Relaxed structures: Fddd BaAu2P4(001) on Imma Zn2SnO4(100) [spinel (110)]

2 cells of BaAu2P4(001) on 1 of Zn2SnO4(100), with [100] along [010]; the film is strained by −2.6% and −4.3% in the plane and +4.7% along its normal. The learned potential PET-MAD placed the film on the substrate, for up to three pairs of terminations. DFT then relaxed up to 6 Å on each side of the interface, with the rest of the substrate held and the rest of the film rigid, and the same atoms of each slab alone.

The interface (20 Au, 10 Ba, 64 O, 40 P, 16 Sn and 32 Zn atoms), relaxed in r2SCAN+rVV10:
182
Lattice="6.236 0 0 0 8.6596 0 0 0 67.2" pbc="T T F"
O 4.678 8.449 7.472
O 1.559 8.485 7.515
Zn 4.679 6.546 7.677
Sn 3.076 0.074 8.748
Sn 0.044 0.073 8.75
O 3.232 6.504 8.895
O 6.124 6.5 8.895
O 0.079 2.069 8.982
O 3.04 2.07 8.982
Zn 4.679 2.835 9.342
Zn 1.561 5.753 9.264
O 4.678 8.624 10.226
Zn 1.561 2.143 10.336
O 1.56 8.603 10.27
Zn 4.676 6.604 10.499
O 1.56 4.321 10.554
O 4.676 4.372 10.553
Zn 4.676 1.171 11.865
O 0.1 2.283 11.928
O 3.015 2.283 11.928
Sn 3.12 4.318 11.947
Sn 6.234 4.318 11.945
O 3.209 6.367 11.93
O 6.143 6.367 11.929
Zn 1.559 7.493 11.9
O 1.559 4.324 13.328
O 4.677 4.335 13.328
Zn 1.559 2.165 13.425
Zn 4.677 6.495 13.425
O 1.559 0.006 13.522
O 4.677 8.654 13.522
Sn 0 0 14.921
Sn 3.118 0 14.921
O 0.106 2.038 14.921
O 3.013 2.038 14.921
Zn 4.677 3.108 14.921
Zn 1.559 5.552 14.921
O 3.224 6.622 14.921
O 6.13 6.622 14.921
O 1.559 0.006 16.321
O 4.677 8.654 16.321
Zn 1.559 2.165 16.418
Zn 4.677 6.495 16.418
O 1.559 4.324 16.515
O 4.677 4.335 16.515
Zn 4.677 1.222 17.914
O 0.106 2.292 17.914
O 3.013 2.292 17.914
Sn 0 4.33 17.914
Sn 3.118 4.33 17.914
O 3.224 6.368 17.914
O 6.13 6.368 17.914
Zn 1.559 7.438 17.914
O 1.559 4.324 19.313
O 4.677 4.335 19.313
Zn 1.559 2.165 19.41
Zn 4.677 6.495 19.41
O 1.559 0.006 19.507
O 4.677 8.654 19.507
Sn 0 0 20.906
Sn 3.118 0 20.906
O 0.106 2.038 20.906
O 3.013 2.038 20.906
Zn 4.677 3.108 20.906
Zn 1.559 5.552 20.906
O 3.224 6.622 20.906
O 6.13 6.622 20.906
O 1.559 0.006 22.305
O 4.677 8.654 22.305
Zn 1.559 2.165 22.402
Zn 4.677 6.495 22.402
O 1.559 4.324 22.499
O 4.677 4.335 22.499
Zn 4.677 1.222 23.898
O 0.106 2.292 23.898
O 3.013 2.292 23.898
Sn 0 4.33 23.898
Sn 3.118 4.33 23.898
O 3.224 6.368 23.898
O 6.13 6.368 23.898
Zn 1.559 7.438 23.898
O 1.559 4.324 25.297
O 4.677 4.335 25.297
Zn 1.559 2.165 25.394
Zn 4.677 6.495 25.394
O 1.559 0.006 25.491
O 4.677 8.654 25.491
O 0.091 2.028 26.896
O 3.022 2.022 26.899
Zn 4.672 3.122 26.866
Zn 1.548 5.554 26.906
O 3.23 6.62 26.886
O 6.12 6.628 26.87
Sn 0 8.649 26.871
Sn 3.112 8.644 26.875
O 1.552 0.041 28.278
O 4.676 0.022 28.285
Zn 1.565 2.177 28.37
O 1.56 4.249 28.437
Zn 4.646 6.542 28.477
O 4.657 4.199 28.562
Zn 4.685 1.489 29.549
O 6.149 6.305 29.705
O 3.121 6.391 29.759
Zn 1.467 7.425 29.806
O 0.136 2.275 29.945
Sn 0.031 4.354 29.886
Sn 3.07 4.41 29.884
O 3.012 2.292 29.962
O 1.571 4.239 31.269
O 4.656 4.36 31.274
Zn 1.625 2.146 31.391
P 1.121 7.863 32.133
Au 3.369 7.249 32.447
P 4.78 4.715 32.896
P 5.59 6.779 33.14
Au 6.042 2.775 33.327
P 1.384 1.008 33.4
Ba 1.731 5.117 34.528
Ba 4.354 0.52 35.056
P 0.827 1.552 36.706
P 4.891 3.873 36.674
P 4.017 5.877 36.727
P 1.762 8.215 36.707
Au 2.804 2.795 36.785
Au 6.047 6.985 36.824
Au 4.413 0.536 38.66
Au 1.295 4.866 38.66
P 0.185 1.702 38.81
P 5.53 3.692 38.807
P 3.303 6.032 38.81
P 2.412 8.022 38.807
Ba 2.859 2.7 40.623
Ba 5.977 7.029 40.623
P 5.544 1.695 42.436
P 0.175 3.703 42.428
P 2.426 6.025 42.436
P 3.293 8.033 42.428
Au 1.301 0.533 42.592
Au 4.419 4.863 42.592
Au 2.86 2.699 44.374
Au 5.978 7.029 44.374
P 4.854 1.538 44.533
P 0.866 3.862 44.526
P 1.736 5.868 44.533
P 3.984 8.192 44.526
Ba 1.3 0.535 46.341
Ba 4.418 4.865 46.341
P 3.975 1.527 48.157
P 1.747 3.866 48.151
P 0.857 5.857 48.157
P 4.865 8.196 48.151
Au 5.975 2.701 48.306
Au 2.857 7.031 48.306
Au 1.295 0.536 50.108
Au 4.413 4.866 50.108
P 3.303 1.702 50.258
P 2.412 3.692 50.255
P 0.185 6.032 50.258
P 5.53 8.022 50.255
Ba 5.977 2.7 52.072
Ba 2.859 7.029 52.072
P 2.426 1.695 53.884
P 3.293 3.703 53.876
P 5.544 6.025 53.884
P 0.175 8.033 53.876
Au 4.419 0.533 54.039
Au 1.301 4.863 54.039
Au 5.978 2.702 55.873
Au 2.86 7.032 55.873
P 1.754 1.535 55.981
P 3.963 3.871 55.972
P 4.872 5.865 55.981
P 0.845 8.201 55.972
Ba 4.419 0.534 57.836
Ba 1.301 4.864 57.836
P 0.919 1.47 59.484
P 4.82 3.896 59.516
P 4.037 5.8 59.484
P 1.702 8.226 59.516
Au 2.863 2.69 59.736
Au 5.981 7.019 59.736

The strained slab of Fddd BaAu2P4(001) alone (20 Au, 10 Ba and 40 P atoms), relaxed in r2SCAN+rVV10:
70
Lattice="6.236 0 0 0 8.6596 0 0 0 40.32" pbc="T T F"
P 1.185 7.633 6.58
Au 2.99 6.205 6.666
Au 6.137 2.748 6.838
P 4.907 4.783 6.843
P 1.451 1.016 7.131
P 5.581 6.776 7.254
Ba 4.293 0.584 8.815
Ba 1.246 4.823 9.065
P 0.79 1.538 10.73
P 4.816 3.873 10.734
P 3.911 5.875 10.733
P 1.701 8.204 10.732
Au 5.904 7.071 10.834
Au 2.823 2.678 10.883
Au 4.369 0.547 12.693
Au 1.251 4.877 12.693
P 0.141 1.713 12.843
P 5.486 3.703 12.84
P 3.259 6.043 12.843
P 2.368 8.032 12.84
Ba 2.815 2.71 14.657
Ba 5.933 7.04 14.657
P 5.5 1.705 16.469
P 0.131 3.714 16.461
P 2.382 6.035 16.469
P 3.249 8.044 16.461
Au 1.257 0.544 16.625
Au 4.375 4.873 16.625
Au 2.816 2.71 18.407
Au 5.934 7.039 18.407
P 4.81 1.549 18.566
P 0.822 3.873 18.559
P 1.692 5.879 18.566
P 3.94 8.202 18.559
Ba 1.256 0.546 20.374
Ba 4.373 4.875 20.374
P 3.931 1.537 22.19
P 1.703 3.876 22.185
P 0.813 5.867 22.19
P 4.821 8.206 22.185
Au 5.931 2.712 22.339
Au 2.813 7.042 22.339
Au 1.251 0.547 24.141
Au 4.369 4.877 24.141
P 3.259 1.713 24.291
P 2.368 3.703 24.288
P 0.141 6.043 24.291
P 5.486 8.032 24.288
Ba 5.933 2.71 26.104
Ba 2.815 7.04 26.104
P 2.382 1.705 27.917
P 3.249 3.714 27.909
P 5.5 6.035 27.917
P 0.131 8.044 27.909
Au 4.375 0.544 28.073
Au 1.257 4.873 28.073
Au 5.934 2.713 29.907
Au 2.816 7.043 29.907
P 1.71 1.546 30.014
P 3.919 3.881 30.005
P 4.828 5.876 30.014
P 0.801 8.211 30.005
Ba 4.375 0.545 31.869
Ba 1.257 4.875 31.869
P 0.875 1.48 33.517
P 4.776 3.906 33.549
P 3.993 5.81 33.517
P 1.658 8.236 33.549
Au 2.819 2.7 33.769
Au 5.937 7.03 33.769

The interface (20 Au, 10 Ba, 64 O, 40 P, 16 Sn and 32 Zn atoms), relaxed in r2SCAN+rVV10:
182
Lattice="6.236 0 0 0 8.6596 0 0 0 67.2" pbc="T T F"
O 6.038 6.796 7.356
O 0.669 1.798 7.55
Sn 0.138 8.655 7.989
Zn 0.736 5.498 8.145
O 4.754 8.602 9.148
Zn 1.648 1.905 9.232
O 1.516 4.312 9.273
O 4.718 4.628 9.341
O 1.656 8.512 9.252
Zn 4.628 6.718 9.441
Zn 4.685 1.179 10.65
O 3.034 2.311 10.584
Sn 3.134 4.346 10.636
O 0.119 2.265 10.703
Sn 6.201 4.283 10.755
O 6.176 6.345 10.786
O 3.19 6.373 10.786
Zn 1.556 7.447 10.813
O 1.583 4.298 12.086
O 4.642 4.304 12.128
Zn 1.571 2.182 12.217
Zn 4.68 6.451 12.264
O 4.673 8.648 12.32
O 1.563 0.047 12.351
Sn 0 0 13.718
Sn 3.118 0 13.718
O 0.106 2.038 13.718
O 3.013 2.038 13.718
Zn 4.677 3.108 13.718
Zn 1.559 5.552 13.718
O 3.224 6.622 13.718
O 6.13 6.622 13.718
O 1.559 0.006 15.117
O 4.677 8.654 15.117
Zn 1.559 2.165 15.214
Zn 4.677 6.495 15.214
O 1.559 4.324 15.311
O 4.677 4.335 15.311
Zn 4.677 1.222 16.71
O 0.106 2.292 16.71
O 3.013 2.292 16.71
Sn 0 4.33 16.71
Sn 3.118 4.33 16.71
O 3.224 6.368 16.71
O 6.13 6.368 16.71
Zn 1.559 7.438 16.71
O 1.559 4.324 18.109
O 4.677 4.335 18.109
Zn 1.559 2.165 18.206
Zn 4.677 6.495 18.206
O 1.559 0.006 18.303
O 4.677 8.654 18.303
Sn 0 0 19.702
Sn 3.118 0 19.702
O 0.106 2.038 19.702
O 3.013 2.038 19.702
Zn 4.677 3.108 19.702
Zn 1.559 5.552 19.702
O 3.224 6.622 19.702
O 6.13 6.622 19.702
O 1.559 0.006 21.102
O 4.677 8.654 21.102
Zn 1.559 2.165 21.198
Zn 4.677 6.495 21.198
O 1.559 4.324 21.296
O 4.677 4.335 21.296
Zn 4.677 1.222 22.695
O 0.106 2.292 22.695
O 3.013 2.292 22.695
Sn 0 4.33 22.695
Sn 3.118 4.33 22.695
O 3.224 6.368 22.695
O 6.13 6.368 22.695
Zn 1.559 7.438 22.695
O 1.559 4.324 24.094
O 4.677 4.335 24.094
Zn 1.559 2.165 24.191
Zn 4.677 6.495 24.191
O 1.559 0.006 24.288
O 4.677 8.654 24.288
Sn 0 0 25.687
Sn 3.118 0 25.687
O 0.106 2.038 25.687
O 3.013 2.038 25.687
Zn 4.677 3.108 25.687
Zn 1.559 5.552 25.687
O 3.224 6.622 25.687
O 6.13 6.622 25.687
O 1.559 0.013 27.074
O 4.678 8.622 27.076
Zn 1.559 2.181 27.154
Zn 4.675 6.481 27.175
O 1.54 4.336 27.268
O 4.671 4.37 27.276
O 3.026 2.301 28.617
Zn 4.651 1.177 28.674
O 0.052 2.271 28.677
Sn 6.226 4.317 28.684
Sn 3.087 4.354 28.675
O 6.174 6.364 28.715
Zn 1.581 7.491 28.709
O 3.24 6.389 28.771
Zn 1.538 2.063 30.027
O 1.535 4.166 30.041
O 4.646 4.334 30.019
Zn 4.847 6.727 30.111
O 4.569 0 30.245
O 1.498 0.078 30.214
Sn 3.024 0.117 31.456
Zn 4.405 3.222 31.543
O 2.897 2.094 31.712
O 5.003 6.277 32.044
Au 1.944 4.683 32.506
P 6.166 3.481 33.023
P 3.906 5.82 33.096
P 2.942 7.736 33.68
Au 4.894 0.374 33.866
P 0.44 1.803 34.163
Ba 0.282 6.483 34.844
Ba 3.357 2.985 34.95
P 0.065 1.71 36.929
P 3.064 6.072 36.928
P 4.077 8.034 36.932
Au 2.049 0.514 37
P 0.848 3.732 36.978
Au 5.018 4.81 37.135
Au 3.549 2.713 38.898
Au 0.431 7.043 38.898
P 5.557 1.547 39.048
P 1.548 3.887 39.045
P 2.439 5.877 39.048
P 4.666 8.217 39.045
Ba 1.994 0.55 40.862
Ba 5.112 4.88 40.862
P 4.68 1.554 42.675
P 2.429 3.876 42.666
P 1.562 5.884 42.675
P 5.546 8.206 42.666
Au 0.436 2.716 42.83
Au 3.554 7.046 42.83
Au 1.995 0.55 44.612
Au 5.113 4.88 44.612
P 3.99 1.711 44.771
P 3.119 3.717 44.764
P 0.872 6.041 44.771
P 0.002 8.047 44.764
Ba 0.435 2.714 46.58
Ba 3.553 7.044 46.58
P 3.111 1.722 48.395
P 4 3.713 48.39
P 6.229 6.052 48.395
P 0.883 8.043 48.39
Au 5.111 0.548 48.544
Au 1.993 4.878 48.544
Au 0.431 2.713 50.346
Au 3.549 7.043 50.346
P 2.439 1.547 50.496
P 4.666 3.887 50.493
P 5.557 5.877 50.496
P 1.548 8.217 50.493
Ba 5.112 0.55 52.31
Ba 1.994 4.88 52.31
P 1.562 1.554 54.123
P 5.546 3.876 54.114
P 4.68 5.884 54.123
P 2.429 8.206 54.114
Au 3.554 2.716 54.278
Au 0.436 7.046 54.278
Au 5.114 0.547 56.112
Au 1.996 4.877 56.112
P 0.89 1.714 56.219
P 6.217 3.708 56.21
P 4.008 6.044 56.219
P 3.099 8.038 56.21
Ba 3.554 2.715 58.074
Ba 0.436 7.045 58.074
P 0.055 1.779 59.722
P 3.173 6.109 59.722
P 0.838 3.683 59.755
P 3.956 8.013 59.755
Au 1.999 0.56 59.974
Au 5.117 4.889 59.974
